Relaxed structures from a DFT study of a free-standing (211) film of 5 cation layers cut from antipolar orthorhombic (Pbca) HfO2; indexed on a 10.0 × 5.2 × 5.0 Å cell, in-plane lattice relaxed, with areas as cut, bare

They can include metastable forms, forms that only their symmetry keeps from distorting, and reference structures, such as a clean host or a free molecule. Many lattices were held, and may come from another functional. Learned potentials proposed many of the starting structures, and made any amorphous part.

A film (40 Hf and 80 O atoms), relaxed in r2SCAN+rVV10 with the lattice free:
120
Lattice="7.1612 0.0049 0 0.251 12.1825 0 0 0 28.3" pbc="T T F"
O 5.082 8.206 7.014
O 2.342 9.462 7.203
O 4.223 3.278 7.254
O 3.202 6.056 7.3
O 6.899 0.208 7.416
O 6.846 5.81 7.466
O 3.502 12.136 7.522
O 1.378 3.156 7.919
Hf 4.876 5.006 8.041
O 6.91 9.942 7.961
Hf 1.568 11.064 8.035
Hf 3.449 8.121 8.131
Hf 3.191 1.893 8.245
Hf 1.565 5.242 8.241
Hf 6.648 7.861 8.161
Hf 5.398 11.308 8.275
Hf 6.987 1.926 8.536
O 1.517 7.297 8.773
O 5.034 1.167 8.865
O 1.475 0.857 9.15
O 6.026 3.734 9.224
O 5.161 6.832 9.173
O 4.242 9.874 9.151
O 3.259 4.772 9.467
O 1.603 10.394 9.933
O 0.704 5.369 10.184
O 6.136 11.493 10.192
O 3.342 2.257 10.327
O 6.888 8.305 10.251
O 3.333 7.93 10.467
O 6.909 1.875 10.63
Hf 1.455 7.159 10.956
O 3.514 12.021 10.967
Hf 4.949 1.025 11.06
Hf 3.329 10 11.077
Hf 6.761 3.973 11.174
Hf 5.255 7.309 11.213
Hf 1.652 1.158 11.268
Hf 7.17 10.165 11.339
Hf 3.424 4.111 11.375
O 5.133 5.296 11.458
O 1.503 3.234 11.772
O 5.26 9.412 11.809
O 5.074 2.877 12.06
O 1.7 9.014 12.057
O 2.468 5.846 12.17
O 0.827 11.896 12.186
O 6.986 6.998 12.404
O 5.101 0.214 12.917
O 2.486 1.417 13.172
O 4.3 7.539 13.154
O 3.444 10.415 13.218
O 7.022 4.351 13.303
O 7.048 10.011 13.5
O 3.417 3.99 13.59
O 6.954 1.931 13.903
Hf 1.494 3.125 14.015
Hf 5.131 9.269 13.971
Hf 3.286 6.061 14.107
Hf 7.037 12.116 14.128
Hf 5.328 3.288 14.193
Hf 1.828 9.415 14.172
Hf 3.483 0.08 14.329
Hf 7.121 6.223 14.286
O 1.66 7.418 14.398
O 5.197 5.36 14.71
O 1.817 11.52 14.8
O 1.592 4.998 14.997
O 4.314 1.81 15.146
O 6.128 7.932 15.128
O 5.421 11.116 15.082
O 3.513 9.135 15.383
O 1.628 2.351 15.897
O 6.146 3.503 16.13
O 0.877 9.63 16.114
O 6.914 0.335 16.243
O 3.54 6.472 16.241
O 7.111 6.115 16.528
O 3.605 12.119 16.491
O 3.481 4.053 16.842
Hf 5.19 5.238 16.925
Hf 6.962 8.191 17.032
Hf 1.695 11.366 16.962
Hf 3.359 2.04 17.087
Hf 1.853 5.376 17.126
Hf 3.665 8.324 17.24
Hf 5.536 11.531 17.222
Hf 7.159 2.19 17.344
O 5.351 9.511 17.332
O 1.705 7.474 17.67
O 5.281 1.419 17.833
O 1.726 1.044 18.05
O 5.272 7.092 17.972
O 0.749 3.975 18.116
O 2.728 10.038 18.108
O 7.262 11.137 18.367
O 5.355 4.577 18.833
O 3.453 2.517 19.127
O 2.588 5.615 19.077
O 4.623 11.657 19.149
O 7.139 8.492 19.15
O 3.579 8.182 19.436
O 7.097 2.052 19.527
Hf 1.627 7.423 19.764
Hf 3.467 10.224 20.025
Hf 1.966 1.488 20.14
Hf 7.049 4.107 20.059
Hf 5.423 7.457 20.055
Hf 5.165 1.228 20.169
Hf 3.738 4.343 20.258
Hf 7.297 10.467 20.265
O 1.955 11.59 20.34
O 7.235 6.193 20.381
O 1.768 3.539 20.834
O 5.363 9.396 20.778
O 1.714 9.142 20.884
O 5.412 3.294 21
O 4.392 6.071 21.046
O 6.524 12.07 21.096
O 3.532 1.143 21.286
